Relaxed surfaces of CrO2 (Pa-3)

Miller indices refer to the conventional cell with roughly a = 4.7 Å. A slab's termination, or an adsorbate's site, needn't be the most stable one. Unless it was free, the lattice is the bulk crystal's, which may come from another functional.

A (111) slab with OH added as an adsorbate (16 Cr, 1 H and 33 O atoms, net moment 31 μB), relaxed in RPBE with the first 24 atoms held:
50
Lattice="6.7633 0 0 3.3816 5.8572 0 0 0 24.4935" pbc="T T F"
O 4.264 0.649 5.87
O 1.812 1.84 5.87
O 4.069 3.368 5.87
Cr 3.382 1.952 6.491
O 0 0 6.583
O 6.763 3.905 6.587
Cr 6.833 1.944 6.986
Cr 5.03 4.825 6.986
Cr 8.427 4.945 6.986
O 2.675 0.296 7.817
O 5.169 2.169 7.817
O 2.3 3.392 7.817
O 7.477 1.535 8.649
O 4.354 4.471 8.649
O 8.458 5.708 8.649
O 6.763 3.905 9.45
Cr 3.345 0.011 9.6
Cr 5.081 2.892 9.6
Cr 1.718 2.955 9.6
Cr 0 0 9.667
O 3.382 1.952 9.706
O 1.685 0.207 10.587
O 5.742 1.355 10.587
O 2.719 4.295 10.587
O 7.784 2.556 11.403
O 5.077 3.7 11.405
O 7.422 5.471 11.404
O 3.386 1.953 12.279
Cr 6.741 3.942 12.341
Cr 5.039 0.95 12.384
Cr 1.688 0.978 12.395
Cr 3.426 3.898 12.4
O 6.758 0 12.528
O 6.042 2.374 13.334
O 8.457 4.065 13.331
O 5.74 5.274 13.368
O 4.447 0.506 14.12
O 1.597 1.777 14.129
O 4.075 3.572 14.239
Cr 6.74 1.954 14.952
Cr 8.48 4.823 14.989
O 6.722 0.06 15.278
Cr 5.088 4.884 15.257
O 6.818 3.849 15.39
Cr 3.423 1.995 15.455
O 2.728 0.563 15.998
O 4.972 2 16.111
O 2.491 3.218 16.13
O 4.72 4.546 17.012
H 5.306 3.85 17.363

A (111) slab (16 Cr and 32 O atoms, net moment 32 μB), relaxed in RPBE with the first 24 atoms held:
48
Lattice="6.7633 0 0 3.3816 5.8572 0 0 0 24.4935" pbc="T T F"
O 4.264 0.649 5.87
O 1.812 1.84 5.87
O 4.069 3.368 5.87
Cr 3.382 1.952 6.491
O 0 0 6.583
O 6.763 3.905 6.587
Cr 6.833 1.944 6.986
Cr 5.03 4.825 6.986
Cr 8.427 4.945 6.986
O 2.675 0.296 7.817
O 5.169 2.169 7.817
O 2.3 3.392 7.817
O 7.477 1.535 8.649
O 4.354 4.471 8.649
O 8.458 5.708 8.649
O 6.763 3.905 9.45
Cr 3.345 0.011 9.6
Cr 5.081 2.892 9.6
Cr 1.718 2.955 9.6
Cr 0 0 9.667
O 3.382 1.952 9.706
O 1.685 0.207 10.587
O 5.742 1.355 10.587
O 2.719 4.295 10.587
O 7.783 2.55 11.406
O 5.077 3.696 11.408
O 7.424 5.467 11.41
O 3.38 1.949 12.291
Cr 6.758 3.905 12.327
Cr 5.048 0.947 12.393
Cr 1.679 1.014 12.392
Cr 3.414 3.889 12.398
O 6.763 0 12.544
O 6.046 2.377 13.341
O 8.449 4.053 13.341
O 5.78 5.29 13.354
O 4.497 0.511 14.169
O 1.582 1.763 14.161
O 4.067 3.59 14.21
Cr 6.701 1.967 14.995
Cr 8.487 4.819 15.002
Cr 5.124 4.959 15.029
O 0.011 0.011 15.41
O 6.778 3.9 15.409
Cr 3.401 2.015 15.503
O 2.696 0.559 16.057
O 4.954 2.088 16.148
O 2.497 3.276 16.172

A (111) slab with O2H added as an adsorbate (16 Cr, 1 H and 34 O atoms, net moment 31 μB), relaxed in RPBE with the first 24 atoms held:
51
Lattice="6.7633 0 0 3.3816 5.8572 0 0 0 24.4935" pbc="T T F"
O 4.264 0.649 5.87
O 1.812 1.84 5.87
O 4.069 3.368 5.87
Cr 3.382 1.952 6.491
O 0 0 6.583
O 6.763 3.905 6.587
Cr 6.833 1.944 6.986
Cr 5.03 4.825 6.986
Cr 8.427 4.945 6.986
O 2.675 0.296 7.817
O 5.169 2.169 7.817
O 2.3 3.392 7.817
O 7.477 1.535 8.649
O 4.354 4.471 8.649
O 8.458 5.708 8.649
O 6.763 3.905 9.45
Cr 3.345 0.011 9.6
Cr 5.081 2.892 9.6
Cr 1.718 2.955 9.6
Cr 0 0 9.667
O 3.382 1.952 9.706
O 1.685 0.207 10.587
O 5.742 1.355 10.587
O 2.719 4.295 10.587
O 7.786 2.547 11.408
O 5.078 3.691 11.408
O 7.425 5.463 11.408
O 3.383 1.957 12.286
Cr 6.752 3.872 12.34
Cr 1.684 1.015 12.394
Cr 5.064 0.968 12.396
Cr 3.42 3.894 12.381
O 3.382 5.853 12.538
O 8.432 4.041 13.349
O 5.793 5.289 13.327
O 6.091 2.339 13.386
O 4.084 3.648 14.118
O 4.413 0.487 14.15
O 1.66 1.709 14.274
Cr 8.459 4.867 14.957
Cr 5.06 4.961 14.96
Cr 6.693 1.981 15.219
O 10.103 5.803 15.358
Cr 3.247 1.938 15.499
O 6.746 3.994 15.475
O 4.863 2.089 15.986
O 2.501 3.296 16.123
O 2.689 0.558 16.253
O 7.119 1.802 17.093
H 6.843 3.64 17.249
O 6.974 2.893 17.911
